Relaxed structures from a DFT study of MoO2Cl2 adsorbed on hydroxylated wurtzite ZnO(10-10), with 3.0 terminal OH, 3.0 bridging OH and 3.0 H2O per nm²

They can include metastable forms and reference structures, such as a clean host or a free molecule. Learned potentials proposed many of the starting structures, and made any amorphous part.

A slab (Cl2H32MoO82Zn64), relaxed in r2SCAN+rVV10 with the first 88 atoms held:
181
Lattice="12.9027 0 0 0 10.3924 0 0 0 35" pbc="T T F"
H 1.854 4.167 5.003
H 8.318 4.17 5.008
H 1.847 9.373 5
H 8.319 9.37 5.009
H 6.069 4.037 5.57
H 12.515 4.037 5.569
H 6.075 9.238 5.571
H 12.517 9.236 5.568
O 1.286 4.003 5.761
O 5.088 4.026 5.765
O 7.744 4.007 5.762
O 11.533 4.026 5.764
O 1.282 9.206 5.76
O 5.092 9.226 5.764
O 7.747 9.205 5.763
O 11.533 9.224 5.76
H 4.942 3.122 6.176
H 11.389 3.121 6.174
H 4.946 8.321 6.171
H 11.388 8.32 6.169
H 1.544 2.453 6.562
H 7.999 2.456 6.565
H 1.546 7.647 6.561
H 8.002 7.651 6.565
O 4.84 1.925 7.349
O 11.291 1.925 7.347
Zn 1.596 5.087 7.326
Zn 8.048 5.091 7.327
O 4.841 7.121 7.347
O 11.292 7.121 7.347
Zn 1.595 10.286 7.326
Zn 8.048 10.287 7.33
Zn 4.858 0.016 7.388
Zn 11.307 0.016 7.384
O 1.598 1.899 7.387
O 8.049 1.902 7.389
Zn 4.857 5.213 7.388
Zn 11.308 5.212 7.388
O 1.599 7.095 7.386
O 8.051 7.097 7.39
Zn 3.285 2.573 8.286
Zn 6.37 2.577 8.334
Zn 9.738 2.574 8.288
Zn 12.822 2.575 8.333
O 3.223 4.545 8.29
O 9.675 4.546 8.292
Zn 3.287 7.769 8.285
Zn 6.372 7.772 8.333
Zn 9.739 7.77 8.288
Zn 12.823 7.772 8.332
O 3.223 9.742 8.289
O 9.676 9.742 8.292
O 0.008 4.541 8.365
O 6.46 4.542 8.366
O 0.007 9.737 8.365
O 6.46 9.737 8.367
O 3.217 1.942 10.145
O 9.669 1.943 10.146
O 3.217 7.139 10.144
O 9.669 7.139 10.147
O 0 1.941 10.18
O 6.451 1.942 10.181
Zn 0.002 5.164 10.217
Zn 3.221 5.161 10.169
Zn 6.453 5.164 10.218
Zn 9.673 5.161 10.171
O 0 7.138 10.18
O 6.451 7.138 10.181
Zn 0.001 10.359 10.217
Zn 3.221 10.357 10.169
Zn 6.452 10.36 10.218
Zn 9.673 10.357 10.171
Zn 1.617 2.58 11.08
Zn 4.825 2.575 11.082
Zn 8.068 2.58 11.08
Zn 11.278 2.576 11.082
O 1.624 4.546 11.136
O 4.824 4.545 11.131
O 8.075 4.546 11.136
O 11.277 4.545 11.132
Zn 1.617 7.777 11.079
Zn 4.826 7.771 11.081
Zn 8.068 7.777 11.08
Zn 11.279 7.772 11.082
O 1.623 9.742 11.136
O 4.824 9.74 11.131
O 8.075 9.743 11.136
O 11.276 9.74 11.132
O 8.07 1.945 12.94
O 4.833 1.953 12.949
O 4.83 7.152 12.947
Zn 11.295 0.002 12.98
O 1.587 1.957 12.955
O 11.317 1.97 12.971
Zn 1.611 5.197 12.986
Zn 4.83 5.18 12.983
Zn 8.058 5.199 12.981
Zn 11.297 5.184 12.981
O 1.582 7.17 12.957
O 8.057 7.169 12.955
O 11.294 7.16 12.955
Zn 1.603 10.383 12.995
Zn 4.833 10.375 12.985
Zn 8.08 10.37 13.002
Zn 3.209 2.573 13.883
Zn 6.456 2.571 13.873
Zn 9.676 2.58 13.868
O 3.215 4.545 13.893
O 6.454 4.545 13.893
O 0.005 4.569 13.925
O 9.671 4.55 13.879
Zn 3.213 7.783 13.876
Zn 6.437 7.776 13.899
Zn 9.676 7.79 13.875
Zn 12.889 7.781 13.927
O 6.456 9.749 13.91
O 3.214 9.755 13.913
Zn 0.017 2.595 13.955
O 9.706 9.764 13.954
O 12.887 9.766 13.966
O 3.212 1.946 15.726
O 6.48 1.938 15.734
O 9.663 1.934 15.718
Zn 3.293 5.177 15.747
Zn 9.743 5.199 15.715
O 3.202 7.142 15.709
O 9.682 7.173 15.721
Zn 12.87 0.024 15.798
Zn 6.374 5.172 15.753
Zn 12.838 5.209 15.783
O 6.415 7.139 15.756
O 12.85 7.2 15.814
Zn 3.319 10.388 15.771
Zn 6.365 10.368 15.775
Zn 9.748 10.383 15.809
O 0.043 1.98 15.852
Zn 4.844 2.63 16.634
O 8.074 4.505 16.631
O 8.058 9.643 16.605
Zn 8.091 2.519 16.689
Zn 11.273 2.635 16.719
O 4.837 4.529 16.695
O 11.276 4.54 16.668
O 1.602 4.555 16.667
Zn 8.046 7.621 16.724
Zn 4.801 7.805 16.707
O 1.634 9.662 16.659
O 4.838 9.716 16.74
Zn 1.617 7.645 16.758
Zn 11.243 7.763 16.795
Zn 1.667 2.516 16.871
O 11.297 9.778 16.926
H 1.664 5.066 17.516
H 8.085 5.057 17.474
H 1.547 10.053 17.55
H 8.205 9.83 17.563
H 11.081 5.63 17.869
H 4.716 5.725 17.934
H 4.85 0.595 17.951
O 4.894 1.517 18.319
O 10.644 1.748 18.327
O 8.271 6.487 18.259
O 10.922 6.517 18.313
O 4.561 6.631 18.319
O 0.285 0.683 18.44
O 1.924 6.646 18.351
O 2.572 2.269 18.536
H 9.939 6.539 18.497
H 3.579 6.645 18.529
H 3.874 1.785 18.576
O 7.634 1.942 18.559
H 6.681 1.74 18.699
Mo 11.718 10.314 18.91
H 8.173 1.226 18.953
H 7.767 6.721 19.043
H 10.586 2.321 19.098
H 1.343 6.858 19.089
H 2.007 1.962 19.249
O 12.224 8.754 19.329
Cl 9.211 9.616 19.304
Cl 11.546 0.836 21.03

A slab (Cl2H32MoO82Zn64), relaxed in r2SCAN+rVV10 with the first 88 atoms held:
181
Lattice="12.9027 0 0 0 10.3924 0 0 0 35" pbc="T T F"
H 1.854 4.167 5.003
H 8.318 4.17 5.008
H 1.847 9.373 5
H 8.319 9.37 5.009
H 6.069 4.037 5.57
H 12.515 4.037 5.569
H 6.075 9.238 5.571
H 12.517 9.236 5.568
O 1.286 4.003 5.761
O 5.088 4.026 5.765
O 7.744 4.007 5.762
O 11.533 4.026 5.764
O 1.282 9.206 5.76
O 5.092 9.226 5.764
O 7.747 9.205 5.763
O 11.533 9.224 5.76
H 4.942 3.122 6.176
H 11.389 3.121 6.174
H 4.946 8.321 6.171
H 11.388 8.32 6.169
H 1.544 2.453 6.562
H 7.999 2.456 6.565
H 1.546 7.647 6.561
H 8.002 7.651 6.565
O 4.84 1.925 7.349
O 11.291 1.925 7.347
Zn 1.596 5.087 7.326
Zn 8.048 5.091 7.327
O 4.841 7.121 7.347
O 11.292 7.121 7.347
Zn 1.595 10.286 7.326
Zn 8.048 10.287 7.33
Zn 4.858 0.016 7.388
Zn 11.307 0.016 7.384
O 1.598 1.899 7.387
O 8.049 1.902 7.389
Zn 4.857 5.213 7.388
Zn 11.308 5.212 7.388
O 1.599 7.095 7.386
O 8.051 7.097 7.39
Zn 3.285 2.573 8.286
Zn 6.37 2.577 8.334
Zn 9.738 2.574 8.288
Zn 12.822 2.575 8.333
O 3.223 4.545 8.29
O 9.675 4.546 8.292
Zn 3.287 7.769 8.285
Zn 6.372 7.772 8.333
Zn 9.739 7.77 8.288
Zn 12.823 7.772 8.332
O 3.223 9.742 8.289
O 9.676 9.742 8.292
O 0.008 4.541 8.365
O 6.46 4.542 8.366
O 0.007 9.737 8.365
O 6.46 9.737 8.367
O 3.217 1.942 10.145
O 9.669 1.943 10.146
O 3.217 7.139 10.144
O 9.669 7.139 10.147
O 0 1.941 10.18
O 6.451 1.942 10.181
Zn 0.002 5.164 10.217
Zn 3.221 5.161 10.169
Zn 6.453 5.164 10.218
Zn 9.673 5.161 10.171
O 0 7.138 10.18
O 6.451 7.138 10.181
Zn 0.001 10.359 10.217
Zn 3.221 10.357 10.169
Zn 6.452 10.36 10.218
Zn 9.673 10.357 10.171
Zn 1.617 2.58 11.08
Zn 4.825 2.575 11.082
Zn 8.068 2.58 11.08
Zn 11.278 2.576 11.082
O 1.624 4.546 11.136
O 4.824 4.545 11.131
O 8.075 4.546 11.136
O 11.277 4.545 11.132
Zn 1.617 7.777 11.079
Zn 4.826 7.771 11.081
Zn 8.068 7.777 11.08
Zn 11.279 7.772 11.082
O 1.623 9.742 11.136
O 4.824 9.74 11.131
O 8.075 9.743 11.136
O 11.276 9.74 11.132
O 1.603 7.158 12.947
O 8.047 7.167 12.949
Zn 11.298 0.001 12.979
O 1.58 1.962 12.963
O 4.823 1.957 12.953
O 8.061 1.962 12.952
O 11.305 1.967 12.971
Zn 1.614 5.186 12.988
Zn 4.829 5.185 12.982
Zn 8.048 5.198 12.978
Zn 11.301 5.179 12.988
O 4.835 7.157 12.954
O 11.296 7.158 12.96
Zn 1.613 10.389 12.987
Zn 4.831 10.378 12.985
Zn 8.067 10.389 12.985
Zn 3.201 2.576 13.902
Zn 6.44 2.584 13.883
Zn 9.677 2.587 13.888
O 0.011 4.55 13.921
O 3.221 4.549 13.901
O 6.449 4.56 13.913
O 9.662 4.555 13.87
Zn 0.01 7.772 13.907
Zn 3.216 7.782 13.889
Zn 6.44 7.774 13.91
Zn 9.665 7.793 13.856
O 6.46 9.749 13.903
O 3.216 9.755 13.915
O 9.688 9.768 13.927
O 12.899 9.756 13.941
Zn 0 2.575 13.973
Zn 9.682 0.047 15.749
O 3.176 1.962 15.746
O 6.437 1.952 15.744
Zn 9.705 5.197 15.705
O 3.204 7.142 15.723
O 9.628 7.173 15.703
Zn 0.028 0.029 15.766
Zn 3.302 0.006 15.773
O 9.666 1.982 15.753
Zn 3.299 5.177 15.754
Zn 6.365 5.189 15.772
Zn 12.878 5.161 15.787
O 0.026 7.153 15.778
O 6.44 7.157 15.781
Zn 6.376 10.376 15.756
O 12.88 1.97 15.878
O 11.259 4.608 16.642
Zn 8.027 2.533 16.722
Zn 4.811 2.618 16.688
O 1.642 4.498 16.696
O 4.837 4.524 16.721
O 8.054 4.524 16.679
Zn 11.27 7.641 16.652
Zn 4.805 7.809 16.706
O 11.285 9.646 16.667
O 1.617 9.69 16.708
O 4.848 9.713 16.704
O 8.07 9.706 16.694
Zn 11.258 2.706 16.799
Zn 1.634 7.695 16.796
Zn 8.045 7.699 16.769
Zn 1.614 2.502 16.919
H 1.676 5.055 17.523
H 8.11 5.078 17.505
H 1.726 10.244 17.541
H 8.057 10.264 17.519
H 11.423 9.891 17.613
H 4.89 0.533 17.9
H 4.737 5.723 17.922
H 11.173 5.706 17.968
O 2.162 1.274 18.31
O 4.737 1.433 18.304
O 8.194 1.41 18.297
O 1.94 6.588 18.326
O 4.585 6.628 18.32
O 8.372 6.606 18.314
O 11.017 6.621 18.341
H 3.737 1.393 18.479
H 9.619 1.624 18.525
O 10.64 1.825 18.453
H 3.603 6.631 18.523
H 10.032 6.634 18.531
H 7.621 1.587 19.049
H 1.385 6.732 19.099
H 7.821 6.762 19.086
O 12.18 10.092 19.13
H 1.787 1.438 19.185
Cl 12.827 3.339 19.203
Mo 11.796 1.186 19.901
O 10.537 0.933 20.984
Cl 0.674 1.228 21.405

A slab (Cl2H32MoO82Zn64), relaxed in r2SCAN+rVV10 with the first 88 atoms held:
181
Lattice="12.9027 0 0 0 10.3924 0 0 0 35" pbc="T T F"
H 1.854 4.167 5.003
H 8.318 4.17 5.008
H 1.847 9.373 5
H 8.319 9.37 5.009
H 6.069 4.037 5.57
H 12.515 4.037 5.569
H 6.075 9.238 5.571
H 12.517 9.236 5.568
O 1.286 4.003 5.761
O 5.088 4.026 5.765
O 7.744 4.007 5.762
O 11.533 4.026 5.764
O 1.282 9.206 5.76
O 5.092 9.226 5.764
O 7.747 9.205 5.763
O 11.533 9.224 5.76
H 4.942 3.122 6.176
H 11.389 3.121 6.174
H 4.946 8.321 6.171
H 11.388 8.32 6.169
H 1.544 2.453 6.562
H 7.999 2.456 6.565
H 1.546 7.647 6.561
H 8.002 7.651 6.565
O 4.84 1.925 7.349
O 11.291 1.925 7.347
Zn 1.596 5.087 7.326
Zn 8.048 5.091 7.327
O 4.841 7.121 7.347
O 11.292 7.121 7.347
Zn 1.595 10.286 7.326
Zn 8.048 10.287 7.33
Zn 4.858 0.016 7.388
Zn 11.307 0.016 7.384
O 1.598 1.899 7.387
O 8.049 1.902 7.389
Zn 4.857 5.213 7.388
Zn 11.308 5.212 7.388
O 1.599 7.095 7.386
O 8.051 7.097 7.39
Zn 3.285 2.573 8.286
Zn 6.37 2.577 8.334
Zn 9.738 2.574 8.288
Zn 12.822 2.575 8.333
O 3.223 4.545 8.29
O 9.675 4.546 8.292
Zn 3.287 7.769 8.285
Zn 6.372 7.772 8.333
Zn 9.739 7.77 8.288
Zn 12.823 7.772 8.332
O 3.223 9.742 8.289
O 9.676 9.742 8.292
O 0.008 4.541 8.365
O 6.46 4.542 8.366
O 0.007 9.737 8.365
O 6.46 9.737 8.367
O 3.217 1.942 10.145
O 9.669 1.943 10.146
O 3.217 7.139 10.144
O 9.669 7.139 10.147
O 0 1.941 10.18
O 6.451 1.942 10.181
Zn 0.002 5.164 10.217
Zn 3.221 5.161 10.169
Zn 6.453 5.164 10.218
Zn 9.673 5.161 10.171
O 0 7.138 10.18
O 6.451 7.138 10.181
Zn 0.001 10.359 10.217
Zn 3.221 10.357 10.169
Zn 6.452 10.36 10.218
Zn 9.673 10.357 10.171
Zn 1.617 2.58 11.08
Zn 4.825 2.575 11.082
Zn 8.068 2.58 11.08
Zn 11.278 2.576 11.082
O 1.624 4.546 11.136
O 4.824 4.545 11.131
O 8.075 4.546 11.136
O 11.277 4.545 11.132
Zn 1.617 7.777 11.079
Zn 4.826 7.771 11.081
Zn 8.068 7.777 11.08
Zn 11.279 7.772 11.082
O 1.623 9.742 11.136
O 4.824 9.74 11.131
O 8.075 9.743 11.136
O 11.276 9.74 11.132
O 1.601 7.162 12.95
O 8.047 7.165 12.95
Zn 11.3 0.002 12.977
O 1.586 1.96 12.959
O 4.831 1.957 12.954
O 8.06 1.962 12.953
O 11.305 1.968 12.967
Zn 1.616 5.191 12.987
Zn 4.834 5.184 12.984
Zn 8.047 5.197 12.98
Zn 11.301 5.181 12.987
O 4.839 7.156 12.955
O 11.298 7.158 12.959
Zn 1.608 10.386 12.99
Zn 4.834 10.378 12.985
Zn 8.061 10.389 12.982
Zn 3.207 2.577 13.896
Zn 6.443 2.582 13.896
Zn 9.676 2.593 13.881
O 0.013 4.556 13.922
O 3.222 4.55 13.9
O 6.451 4.558 13.919
O 9.664 4.56 13.875
Zn 0.007 7.774 13.914
Zn 3.218 7.78 13.888
Zn 6.443 7.774 13.918
Zn 9.666 7.782 13.861
O 3.216 9.752 13.907
O 6.459 9.75 13.911
O 9.686 9.758 13.908
Zn 0.004 2.582 13.956
O 12.893 9.758 13.951
Zn 9.669 0.04 15.719
O 3.188 1.96 15.738
O 9.671 1.975 15.739
Zn 9.712 5.198 15.714
O 3.208 7.14 15.724
O 9.639 7.174 15.712
Zn 0.025 0.033 15.778
Zn 3.304 0 15.761
O 6.447 1.952 15.761
Zn 3.303 5.176 15.754
Zn 6.372 5.186 15.78
Zn 12.876 5.172 15.787
O 0.017 7.163 15.789
O 6.447 7.155 15.789
Zn 6.381 10.376 15.769
O 12.896 1.974 15.853
O 11.266 4.592 16.645
Zn 8.046 2.529 16.742
Zn 4.816 2.615 16.695
O 1.639 4.499 16.697
O 4.839 4.522 16.723
O 8.062 4.519 16.687
Zn 11.268 7.655 16.684
Zn 4.81 7.808 16.708
O 1.617 9.687 16.699
O 4.844 9.713 16.706
O 8.076 9.7 16.689
O 11.276 9.663 16.691
Zn 11.269 2.692 16.76
Zn 1.639 7.698 16.795
Zn 8.055 7.699 16.783
Zn 1.624 2.511 16.886
H 1.677 5.059 17.524
H 8.117 5.076 17.513
H 1.751 10.289 17.511
H 8.094 10.27 17.512
H 11.202 9.969 17.618
H 4.852 0.529 17.906
H 4.738 5.721 17.924
H 11.178 5.686 17.97
O 2.097 1.255 18.268
O 4.694 1.429 18.309
O 8.288 1.373 18.27
O 1.935 6.579 18.322
O 4.585 6.626 18.321
O 8.383 6.595 18.319
O 11.03 6.6 18.347
H 9.824 1.5 18.445
O 10.826 1.691 18.386
H 3.7 1.393 18.485
H 3.604 6.628 18.524
H 10.047 6.622 18.546
H 1.636 1.288 19.119
H 7.762 1.531 19.059
H 1.379 6.712 19.095
H 7.85 6.763 19.101
Cl 12.781 3.503 19.357
Cl 10.826 9.673 19.897
Mo 11.795 1.45 20.136
O 0.434 0.848 20.531
O 11.019 1.969 21.529

A slab (Cl2H32MoO82Zn64), relaxed in r2SCAN+rVV10 with the first 88 atoms held:
181
Lattice="12.9027 0 0 0 10.3924 0 0 0 35" pbc="T T F"
H 1.854 4.167 5.003
H 8.318 4.17 5.008
H 1.847 9.373 5
H 8.319 9.37 5.009
H 6.069 4.037 5.57
H 12.515 4.037 5.569
H 6.075 9.238 5.571
H 12.517 9.236 5.568
O 1.286 4.003 5.761
O 5.088 4.026 5.765
O 7.744 4.007 5.762
O 11.533 4.026 5.764
O 1.282 9.206 5.76
O 5.092 9.226 5.764
O 7.747 9.205 5.763
O 11.533 9.224 5.76
H 4.942 3.122 6.176
H 11.389 3.121 6.174
H 4.946 8.321 6.171
H 11.388 8.32 6.169
H 1.544 2.453 6.562
H 7.999 2.456 6.565
H 1.546 7.647 6.561
H 8.002 7.651 6.565
O 4.84 1.925 7.349
O 11.291 1.925 7.347
Zn 1.596 5.087 7.326
Zn 8.048 5.091 7.327
O 4.841 7.121 7.347
O 11.292 7.121 7.347
Zn 1.595 10.286 7.326
Zn 8.048 10.287 7.33
Zn 4.858 0.016 7.388
Zn 11.307 0.016 7.384
O 1.598 1.899 7.387
O 8.049 1.902 7.389
Zn 4.857 5.213 7.388
Zn 11.308 5.212 7.388
O 1.599 7.095 7.386
O 8.051 7.097 7.39
Zn 3.285 2.573 8.286
Zn 6.37 2.577 8.334
Zn 9.738 2.574 8.288
Zn 12.822 2.575 8.333
O 3.223 4.545 8.29
O 9.675 4.546 8.292
Zn 3.287 7.769 8.285
Zn 6.372 7.772 8.333
Zn 9.739 7.77 8.288
Zn 12.823 7.772 8.332
O 3.223 9.742 8.289
O 9.676 9.742 8.292
O 0.008 4.541 8.365
O 6.46 4.542 8.366
O 0.007 9.737 8.365
O 6.46 9.737 8.367
O 3.217 1.942 10.145
O 9.669 1.943 10.146
O 3.217 7.139 10.144
O 9.669 7.139 10.147
O 0 1.941 10.18
O 6.451 1.942 10.181
Zn 0.002 5.164 10.217
Zn 3.221 5.161 10.169
Zn 6.453 5.164 10.218
Zn 9.673 5.161 10.171
O 0 7.138 10.18
O 6.451 7.138 10.181
Zn 0.001 10.359 10.217
Zn 3.221 10.357 10.169
Zn 6.452 10.36 10.218
Zn 9.673 10.357 10.171
Zn 1.617 2.58 11.08
Zn 4.825 2.575 11.082
Zn 8.068 2.58 11.08
Zn 11.278 2.576 11.082
O 1.624 4.546 11.136
O 4.824 4.545 11.131
O 8.075 4.546 11.136
O 11.277 4.545 11.132
Zn 1.617 7.777 11.079
Zn 4.826 7.771 11.081
Zn 8.068 7.777 11.08
Zn 11.279 7.772 11.082
O 1.623 9.742 11.136
O 4.824 9.74 11.131
O 8.075 9.743 11.136
O 11.276 9.74 11.132
O 1.602 1.964 12.953
O 4.845 1.959 12.957
O 8.048 1.965 12.957
O 11.289 1.963 12.956
Zn 1.604 5.194 12.982
Zn 4.842 5.183 12.98
Zn 8.06 5.188 12.99
Zn 11.289 5.186 12.982
O 1.605 7.162 12.951
O 4.843 7.155 12.956
O 8.055 7.159 12.957
O 11.292 7.158 12.96
Zn 1.613 10.389 12.988
Zn 4.842 10.381 12.983
Zn 8.061 10.387 12.992
Zn 11.291 10.383 12.983
Zn 3.223 2.574 13.888
Zn 6.447 2.573 13.93
Zn 9.666 2.591 13.884
Zn 12.9 2.579 13.909
O 3.217 4.549 13.883
O 0 4.557 13.919
O 6.451 4.553 13.922
O 9.675 4.566 13.912
Zn 0.002 7.784 13.905
Zn 3.221 7.788 13.877
Zn 6.449 7.778 13.911
Zn 9.67 7.779 13.889
O 9.677 9.749 13.901
O 0.005 9.759 13.921
O 3.224 9.759 13.909
O 6.452 9.754 13.926
Zn 9.765 0.01 15.745
O 3.226 1.972 15.741
O 9.667 1.971 15.729
Zn 3.27 5.187 15.713
O 3.219 7.153 15.723
Zn 3.309 0.008 15.757
Zn 12.843 0.003 15.779
O 6.428 1.968 15.81
O 12.897 1.975 15.787
Zn 6.377 5.172 15.778
Zn 9.759 5.194 15.761
Zn 12.839 5.185 15.772
O 6.452 7.144 15.786
O 0.008 7.156 15.775
O 9.665 7.159 15.755
Zn 6.373 10.389 15.789
O 8.083 4.479 16.635
O 8.075 9.724 16.644
Zn 11.268 2.636 16.711
O 1.613 4.51 16.685
O 4.803 4.562 16.716
O 11.294 4.553 16.747
Zn 1.623 7.715 16.746
Zn 8.064 7.737 16.734
Zn 4.827 7.819 16.699
Zn 11.288 7.839 16.688
O 1.622 9.715 16.687
O 4.832 9.72 16.735
O 11.296 9.74 16.722
Zn 1.622 2.502 16.763
Zn 8.058 2.462 16.797
Zn 4.828 2.643 16.772
H 8.041 4.849 17.536
H 1.667 5.066 17.506
H 1.662 10.271 17.514
H 8.146 10.266 17.486
H 4.669 5.657 17.781
H 4.708 0.525 17.94
H 11.229 0.549 17.92
H 11.296 5.699 17.862
O 8.446 1.319 18.3
O 1.894 1.406 18.322
O 4.543 1.426 18.341
O 11.072 1.449 18.326
O 1.955 6.619 18.303
O 4.531 6.55 18.288
O 11.293 6.614 18.309
H 3.522 6.59 18.445
H 3.56 1.428 18.529
H 10.085 1.431 18.518
H 10.434 6.676 18.764
Cl 8.129 6.86 18.802
O 6.721 3.637 18.92
H 7.865 1.477 19.049
H 1.324 1.567 19.078
H 1.415 6.779 19.081
H 5.199 6.163 19.729
Mo 6.56 4.215 20.519
O 5.466 5.685 20.572
O 5.817 3.004 21.417
Cl 8.608 4.523 21.438
